Relaxed surfaces of NaPb2Se3 (Immm)

Miller indices refer to the conventional cell with roughly a = 4.2 Å, b = 6.0 Å, c = 12.9 Å. A slab's termination, or an adsorbate's site, needn't be the most stable one. Unless it was free, the lattice is the bulk crystal's, which may come from another functional.

A (103) slab (5 Na, 10 Pb and 15 Se atoms), relaxed in r2SCAN+rVV10:
30
Lattice="5.9014 0 0 -2.9507 9.0298 0 0 0 26.8961" pbc="T T F"
Se 2.948 0.036 7.302
Se -0.001 3.063 7.426
Na 2.95 3.073 7.392
Se 2.951 6.105 7.423
Pb -0.001 0.144 7.596
Pb -0.001 6.187 7.57
Pb -0.001 3.108 10.323
Se -0.001 0.137 10.404
Na 2.95 0.147 10.363
Se 2.95 3.168 10.446
Se 0 6.147 10.4
Pb 2.95 6.159 10.433
Se 2.951 0.193 13.431
Pb 2.951 3.167 13.38
Na 0 6.196 13.448
Se 2.951 6.196 13.448
Pb 0 0.196 13.516
Se 0 3.169 13.466
Se 0.001 0.195 16.451
Na 0.001 3.215 16.533
Se 2.952 3.226 16.492
Se 0 6.245 16.496
Pb 2.951 6.234 16.463
Pb 2.951 0.254 16.573
Pb 2.952 3.219 19.3
Pb 0.001 6.206 19.326
Na 0.001 0.289 19.504
Se 2.951 0.299 19.47
Se 2.951 6.287 19.474
Se 0.003 3.327 19.594

A (105) slab (10 Na, 20 Pb and 30 Se atoms), relaxed in r2SCAN+rVV10:
60
Lattice="5.9014 0 0 0 24.7348 0 0 0 25.807" pbc="T T F"
Na 0 0.124 7.504
Se 2.951 0.12 7.475
Se 2.951 15.358 8.095
Se 0 2.964 8.187
Pb 0 15.494 8.275
Pb 2.951 2.879 8.372
Se 0 18.231 8.699
Se 2.951 5.841 8.805
Pb 2.951 18.188 9.009
Pb 0 5.821 9.125
Se 0 8.722 9.647
Na 2.951 8.731 9.572
Se 2.951 21.148 9.562
Na 0 21.065 9.674
Pb 2.951 23.963 10.148
Se 2.951 11.706 10.255
Se 0 23.995 10.345
Pb 0 11.537 10.448
Pb 2.951 14.552 10.894
Se 0 14.637 10.993
Pb 0 2.155 11.062
Se 2.951 2.166 11.088
Na 0 17.563 11.697
Se 2.951 17.568 11.743
Se 0 5.101 11.845
Na 2.951 5.13 11.76
Pb 2.951 20.509 12.414
Pb 0 8.003 12.492
Se 2.951 8.063 12.595
Se 0 20.429 12.569
Se 0 10.994 13.212
Se 2.951 23.362 13.238
Pb 2.951 11.054 13.315
Pb 0 23.283 13.393
Na 0 13.927 14.047
Se 2.951 13.956 13.962
Se 0 1.489 14.064
Na 2.951 1.493 14.11
Se 0 16.891 14.719
Pb 2.951 16.902 14.745
Se 2.951 4.42 14.814
Pb 0 4.505 14.913
Pb 2.951 7.52 15.359
Se 2.951 19.797 15.462
Se 0 7.351 15.552
Pb 0 19.829 15.659
Na 2.951 22.727 16.133
Na 0 10.326 16.235
Se 2.951 10.334 16.16
Se 0 22.644 16.245
Pb 2.951 13.236 16.682
Pb 0 0.869 16.798
Se 0 13.216 17.002
Se 2.951 0.826 17.108
Pb 0 16.178 17.435
Pb 2.951 3.563 17.532
Se 2.951 16.093 17.62
Se 0 3.699 17.712
Se 0 18.937 18.332
Na 2.951 18.933 18.303

A (010) slab (5 Na, 10 Pb and 15 Se atoms), relaxed in r2SCAN+rVV10:
30
Lattice="4.2254 0 0 0 12.8632 0 0 0 26.6227" pbc="T T F"
Se 2.113 6.432 7.243
Na 0 0 7.362
Se 2.113 2.222 7.355
Se 2.113 10.641 7.355
Pb 0 4.302 7.504
Pb 0 8.561 7.504
Se 0 0 10.304
Pb 2.113 2.104 10.291
Se 0 4.263 10.316
Na 2.113 6.432 10.309
Se 0 8.6 10.316
Pb 2.113 10.759 10.291
Na 0 0 13.311
Se 2.113 2.195 13.311
Pb 0 4.297 13.311
Se 2.113 6.432 13.311
Pb 0 8.566 13.311
Se 2.113 10.669 13.311
Se 0 0 16.319
Pb 2.113 2.104 16.332
Se 0 4.263 16.306
Na 2.113 6.432 16.313
Se 0 8.6 16.306
Pb 2.113 10.759 16.332
Pb 0 4.302 19.118
Pb 0 8.561 19.118
Na 0 0 19.261
Se 2.113 2.222 19.268
Se 2.113 10.641 19.268
Se 2.113 6.432 19.379

A (101) slab (8 Na, 16 Pb and 24 Se atoms), relaxed in r2SCAN+rVV10:
48
Lattice="5.9014 0 0 0 13.5394 0 0 0 30.8774" pbc="T T F"
Na 0 13.459 7.507
Se 2.951 13.519 7.485
Se 2.951 3.963 8.64
Se 0 10.782 8.66
Pb 2.951 11.073 8.868
Pb 0 4.077 8.969
Pb 2.951 1.445 9.907
Se 0 1.479 10.067
Se 2.951 8.139 10.057
Pb 0 8.31 10.133
Na 2.951 5.429 11.301
Se 0 5.42 11.415
Na 0 12.216 11.361
Se 2.951 12.247 11.412
Se 0 9.498 12.696
Pb 2.951 9.51 12.663
Se 2.951 2.755 12.754
Pb 0 2.829 12.867
Se 0 0.08 14.092
Pb 2.951 0.137 14.11
Se 2.951 6.854 14.101
Pb 0 6.793 14.183
Na 2.951 4.127 15.446
Na 0 10.907 15.431
Se 2.951 10.903 15.377
Se 0 4.131 15.501
Pb 2.951 8.241 16.694
Pb 0 1.359 16.767
Se 2.951 1.415 16.786
Se 0 8.18 16.776
Pb 2.951 12.206 18.011
Se 0 12.279 18.123
Pb 0 5.524 18.215
Se 2.951 5.537 18.181
Se 0 2.788 19.465
Na 2.951 2.819 19.517
Se 2.951 9.614 19.463
Na 0 9.606 19.576
Pb 2.951 6.724 20.744
Se 2.951 0.016 20.81
Se 0 6.896 20.82
Pb 0 0.05 20.97
Pb 2.951 10.957 21.909
Pb 0 3.961 22.009
Se 2.951 4.253 22.218
Se 0 11.072 22.238
Se 0 1.516 23.392
Na 2.951 1.576 23.37

A (103) slab with O added as an adsorbate (3 Na, 1 O, 6 Pb and 9 Se atoms), relaxed in RPBE with the first 12 atoms held:
19
Lattice="6.1119 0 0 -3.0559 9.2977 0 0 0 21.1392" pbc="T T F"
Se 3.056 0.107 6.133
Se 0 3.194 6.247
Na 3.056 3.262 6.222
Se 3.056 6.395 6.178
Pb 0 0.194 6.392
Pb 0 6.493 6.381
Pb 0 3.312 9.211
Se 0 0.212 9.32
Na 3.056 0.212 9.32
Se 0 6.375 9.252
Se 3.056 3.347 9.387
Pb 3.056 6.41 9.428
O 0.436 9.203 12.043
Pb 5.899 0.222 12.165
Pb 3.078 3.653 12.221
Na -0.014 6.78 12.284
Se -0.313 3.081 12.604
Se 3.009 6.536 12.573
Se 2.548 0.903 13.206

A (103) slab with O added as an adsorbate (3 Na, 1 O, 6 Pb and 9 Se atoms), relaxed in RPBE with the first 12 atoms held:
19
Lattice="6.1119 0 0 -3.0559 9.2977 0 0 0 21.1392" pbc="T T F"
Se 3.056 0.107 6.133
Se 0 3.194 6.247
Na 3.056 3.262 6.222
Se 3.056 6.395 6.178
Pb 0 0.194 6.392
Pb 0 6.493 6.381
Pb 0 3.312 9.211
Se 0 0.212 9.32
Na 3.056 0.212 9.32
Se 0 6.375 9.252
Se 3.056 3.347 9.387
Pb 3.056 6.41 9.428
Pb 3.022 3.378 12.23
Pb -2.972 9.275 12.216
Na 0.129 6.18 12.455
Se 3.165 6.338 12.53
Se 2.802 0.552 12.61
O 0.761 3.9 12.833
Se -0.445 2.705 13.382

A (103) slab with O added as an adsorbate (3 Na, 1 O, 6 Pb and 9 Se atoms), relaxed in RPBE with the first 12 atoms held:
19
Lattice="6.1119 0 0 -3.0559 9.2977 0 0 0 21.1392" pbc="T T F"
Se 3.056 0.107 6.133
Se 0 3.194 6.247
Na 3.056 3.262 6.222
Se 3.056 6.395 6.178
Pb 0 0.194 6.392
Pb 0 6.493 6.381
Pb 0 3.312 9.211
Se 0 0.212 9.32
Na 3.056 0.212 9.32
Se 0 6.375 9.252
Se 3.056 3.347 9.387
Pb 3.056 6.41 9.428
Pb 5.958 0.193 12.207
Pb 3.017 3.431 12.247
O 3.556 0.833 12.38
Na -0.127 6.189 12.394
Se 2.883 6.409 12.484
Se 0.181 3.071 12.565
Se -0.548 9.094 13.417

A (103) slab (3 Na, 6 Pb and 9 Se atoms), relaxed in RPBE with the first 12 atoms held:
18
Lattice="6.1119 0 0 -3.0559 9.2977 0 0 0 21.1392" pbc="T T F"
Se 3.056 0.107 6.133
Se 0 3.194 6.247
Na 3.056 3.262 6.222
Se 3.056 6.395 6.178
Pb 0 0.194 6.392
Pb 0 6.493 6.381
Pb 0 3.312 9.211
Se 0 0.212 9.32
Na 3.056 0.212 9.32
Se 0 6.375 9.252
Se 3.056 3.347 9.387
Pb 3.056 6.41 9.428
Pb 0.017 0.235 12.24
Pb 3.053 3.214 12.262
Se 0.011 3.281 12.427
Na 0 6.454 12.417
Se 3.055 6.515 12.385
Se 3.041 0.316 12.529

A (103) slab with CO added as an adsorbate (1 C, 3 Na, 1 O, 6 Pb and 9 Se atoms), relaxed in RPBE with the first 12 atoms held:
20
Lattice="6.1119 0 0 -3.0559 9.2977 0 0 0 21.1392" pbc="T T F"
Se 3.056 0.107 6.133
Se 0 3.194 6.247
Na 3.056 3.262 6.222
Se 3.056 6.395 6.178
Pb 0 0.194 6.392
Pb 0 6.493 6.381
Pb 0 3.312 9.211
Se 0 0.212 9.32
Na 3.056 0.212 9.32
Se 0 6.375 9.252
Se 3.056 3.347 9.387
Pb 3.056 6.41 9.428
Pb 0.036 0.234 12.234
Pb 3.055 3.228 12.258
Se 0.002 3.262 12.431
Se 3.059 6.504 12.385
Se 3.034 0.328 12.541
Na 0.003 6.444 12.53
C 0.043 6.529 15.365
O 0.079 6.619 16.499

A (103) slab with CO added as an adsorbate (1 C, 3 Na, 1 O, 6 Pb and 9 Se atoms), relaxed in RPBE with the first 12 atoms held:
20
Lattice="6.1119 0 0 -3.0559 9.2977 0 0 0 21.1392" pbc="T T F"
Se 3.056 0.107 6.133
Se 0 3.194 6.247
Na 3.056 3.262 6.222
Se 3.056 6.395 6.178
Pb 0 0.194 6.392
Pb 0 6.493 6.381
Pb 0 3.312 9.211
Se 0 0.212 9.32
Na 3.056 0.212 9.32
Se 0 6.375 9.252
Se 3.056 3.347 9.387
Pb 3.056 6.41 9.428
Pb -0.006 0.521 12.231
Na -0.032 6.425 12.183
Pb 3.057 2.953 12.267
Se 3.078 0.113 12.546
Se 0.011 3.348 12.62
Se -0.753 5.612 15.394
C -1.132 7.123 16.168
O -1.393 8.136 16.684
